Relaxed structures from a DFT study of the gas-phase oxidative addition Rh(C2H4)2(acac) + SiH4 → RhH(C2H4)2(SiH3)(acac); acac: acetylacetonate

They can include metastable forms and fragments. Learned potentials proposed many of the starting structures.

A free molecule (9 C, 19 H, 2 O, 1 Rh and 1 Si atoms, singlet), relaxed in ωB97X-D3(BJ):
32
pbc="F F F"
Rh -0.506 -0.958 -0.426
C -2.227 0.264 0.157
H -2.656 0.712 -0.743
H -1.801 0.955 0.889
C -2.512 -1.043 0.505
H -3.193 -1.646 -0.1
H -2.31 -1.403 1.517
C 1.014 -1.751 -1.834
H 0.717 -2.717 -2.249
H 1.214 -0.953 -2.552
C 1.53 -1.672 -0.551
H 1.599 -2.558 0.084
H 2.128 -0.809 -0.245
C 1.361 3.045 -0.775
H 1.866 3.705 -0.057
H 2.051 2.802 -1.597
H 0.503 3.574 -1.217
C 0.87 1.756 -0.147
O 0.301 0.962 -0.952
C 1.089 1.561 1.234
H 1.602 2.369 1.755
C 0.727 0.444 2.023
C 1.079 0.469 3.498
H 1.577 1.399 3.804
H 1.734 -0.387 3.721
H 0.158 0.335 4.087
O 0.13 -0.6 1.637
H -0.917 -2.413 -0.178
Si -1.561 -1.313 -2.449
H -1.556 -2.72 -2.944
H -1.003 -0.469 -3.545
H -3.008 -0.943 -2.349
